Relaxed structures: R-3m YOF(0001) on R-3m NaLuS2(0001)

2 cells of YOF(0001) on 2 of NaLuS2(0001), with [1-210] along [11-20]; the film is strained by +2.1% and +2.1% in the plane and −1.8% along its normal. The learned potential PET-MAD placed the film on the substrate, for up to three pairs of terminations. DFT then relaxed up to 6 Å on each side of the interface, with the rest of the substrate held and the rest of the film rigid, and the same atoms of each slab alone.

The interface (12 F, 6 Lu, 6 Na, 12 O, 12 S and 12 Y atoms), relaxed in r2SCAN+rVV10:
60
Lattice="-1.9324 3.347 0 -5.7972 -3.347 0 0 0 50.4" pbc="T T F"
Na -3.891 -0.014 6.598
S -5.805 -1.118 8.009
S -1.93 -1.113 7.967
Lu -3.889 -2.242 9.494
Lu -1.919 1.123 9.466
S -3.853 0.009 10.962
S -0.014 -0.007 10.969
Na -5.797 -1.116 12.744
Na -1.932 -1.116 12.744
S -3.865 -2.231 14.535
S -1.932 1.116 14.535
Lu -3.865 0 16.013
Lu 0 0 16.013
S -5.797 -1.116 17.491
S -1.932 -1.116 17.491
Na -3.865 -2.231 19.283
Na -1.932 1.116 19.283
S -3.861 0.002 21.109
S -0.002 -0.001 21.079
Lu -5.818 -1.128 22.56
Lu -1.909 -1.103 22.58
S -5.827 1.098 24.022
S -1.904 1.132 24.075
Na -3.874 -0.006 25.376
F -3.935 2.19 26.574
F -5.677 -1.047 26.685
Y -1.852 1.161 27.527
Y -5.791 1.119 27.628
O -7.719 0.006 28.106
O -3.794 0.04 28.108
O -5.766 1.133 29.818
O -1.879 1.146 29.797
Y -7.702 0.015 30.344
Y -3.807 0.033 30.327
F -3.824 2.254 31.346
F -5.753 -1.091 31.357
F -7.687 0.024 32.716
F -3.822 0.024 32.716
Y -5.755 -1.092 33.73
Y -3.822 2.255 33.73
O -5.754 1.139 34.257
O -1.889 1.139 34.257
O -5.756 -1.093 35.977
O -3.823 2.254 35.977
Y -5.755 1.138 36.505
Y -1.89 1.138 36.505
F -7.687 0.023 37.518
F -3.822 0.023 37.518
F -5.755 1.139 38.881
F -1.89 1.139 38.881
Y -5.753 -3.321 39.906
Y -3.821 0.026 39.906
O -5.753 -1.093 40.442
O -3.821 2.254 40.442
O -7.687 0.021 42.123
O -3.822 0.021 42.123
Y -5.752 -1.095 42.668
Y -3.82 2.252 42.668
F -5.757 1.136 43.684
F -1.892 1.136 43.684

The strained slab of R-3m YOF(0001) alone (12 F, 12 O and 12 Y atoms), relaxed in r2SCAN+rVV10:
36
Lattice="-1.9324 3.347 0 -5.7972 -3.347 0 0 0 30.24" pbc="T T F"
F -5.753 -1.089 6.567
F -1.888 -1.089 6.567
Y -3.821 -2.205 7.586
Y -1.889 1.141 7.586
O -5.753 -3.321 8.125
O -3.821 0.026 8.125
O -3.821 -2.205 9.807
O -1.889 1.142 9.806
Y -5.754 -3.321 10.343
Y -3.822 0.027 10.343
F -5.754 -1.089 11.358
F -1.889 -1.089 11.358
F -5.754 -3.321 12.729
F -3.822 0.026 12.729
Y -5.754 -1.089 13.742
Y -1.889 -1.089 13.742
O -3.821 -2.205 14.269
O -1.888 1.142 14.269
O -5.755 -1.09 15.99
O -1.89 -1.09 15.99
Y -3.822 -2.206 16.518
Y -1.89 1.141 16.518
F -5.754 -3.322 17.53
F -3.822 0.025 17.53
F -3.822 -2.205 18.893
F -1.889 1.142 18.893
Y -5.753 -3.318 19.918
Y -3.821 0.029 19.918
O -5.753 -1.09 20.455
O -1.888 -1.09 20.455
O -7.686 0.024 22.135
O -3.822 0.024 22.135
Y -5.752 -1.092 22.68
Y -3.819 2.255 22.68
F -3.824 -2.208 23.697
F -1.891 1.139 23.697
